Relaxed structures: Si0.375Ge0.625/Si0.625Ge0.375 on Ge(001)

Each layer is strained to the substrate's lattice, and an alloy is one quasirandom cell.

A superlattice of the two layers (Ge44Si52), relaxed in r2SCAN:
96
Lattice="7.9903 0 0 0 7.9903 0 0 0 32.6816" pbc="T T T"
Si 0.003 3.997 0.642
Si 3.994 3.993 0.627
Si 4.01 0.004 0.662
Si 7.978 0 0.677
Si 5.99 0.02 2
Ge 2.004 4.023 2.002
Ge 5.989 3.974 1.995
Ge 2.004 7.965 2.028
Ge 1.998 2.008 3.398
Si 5.993 1.973 3.354
Si 2.024 5.984 3.412
Ge 5.968 6.019 3.387
Ge 4.034 1.999 4.753
Ge 7.952 2 4.764
Ge 0.025 5.989 4.773
Si 3.974 5.99 4.76
Ge 3.991 7.967 6.138
Ge 0.005 0.004 6.182
Ge 4.025 4.019 6.158
Ge 7.963 3.991 6.202
Ge 2.014 0.029 7.589
Ge 2.014 3.968 7.588
Si 5.978 4.003 7.563
Ge 5.978 7.981 7.564
Ge 5.96 2.027 8.947
Si 2.031 1.996 8.979
Ge 2.026 5.996 8.986
Ge 5.962 5.962 8.954
Ge 0.023 2 10.336
Si 3.975 2 10.339
Si 4.009 5.991 10.361
Ge 7.975 5.991 10.359
Si 4.025 0.004 11.667
Si 7.961 0.001 11.707
Si 0.003 3.996 11.701
Si 3.992 3.992 11.66
Si 5.986 0.027 13.036
Ge 2.006 4.028 13.044
Ge 5.985 3.966 13.037
Ge 2.005 7.956 13.02
Ge 1.995 1.987 14.406
Si 5.994 1.97 14.402
Si 2.021 6.003 14.437
Ge 5.967 6.019 14.417
Ge 4.018 1.985 15.775
Ge 7.966 1.987 15.804
Ge 0.025 6.002 15.811
Si 3.971 6.003 15.782
Si 0 0.003 17.191
Si 0.023 3.991 17.159
Ge 3.968 4.018 17.153
Ge 3.991 7.965 17.188
Si 1.965 0.003 18.531
Si 6.022 0.013 18.523
Si 1.965 3.99 18.526
Ge 6.023 3.98 18.517
Si 1.978 5.996 19.844
Si 1.982 1.992 19.855
Si 6.005 1.972 19.869
Ge 6.01 6.018 19.898
Si 0 1.989 21.211
Si 3.992 1.988 21.151
Si 0.042 5.998 21.234
Si 3.952 5.999 21.173
Ge 3.984 0.003 22.542
Si 0.029 3.994 22.526
Ge 3.962 3.989 22.512
Si 0.008 7.988 22.553
Si 1.97 0.026 23.891
Si 1.97 3.969 23.889
Ge 6.018 4.027 23.885
Si 6.018 7.96 23.888
Si 1.981 1.993 25.212
Ge 6.01 1.972 25.241
Ge 2.008 5.997 25.234
Si 5.983 6.019 25.264
Ge 0.043 1.992 26.648
Ge 3.956 1.99 26.583
Si 4.012 6.002 26.591
Ge 7.972 6.002 26.654
Si 0.011 0.005 28.029
Si 0.032 3.994 28.002
Ge 3.964 4.02 27.968
Ge 3.986 7.968 27.996
Si 6.015 0.031 29.334
Ge 6.016 3.965 29.335
Si 1.977 4.007 29.364
Si 1.976 7.981 29.366
Si 1.994 1.994 30.674
Si 5.997 1.971 30.703
Si 1.991 5.999 30.7
Ge 6.002 6.022 30.691
Si 0.009 1.989 32.019
Si 3.988 1.989 32.003
Si 0.019 6.002 32.041
Si 3.979 6.002 32.024
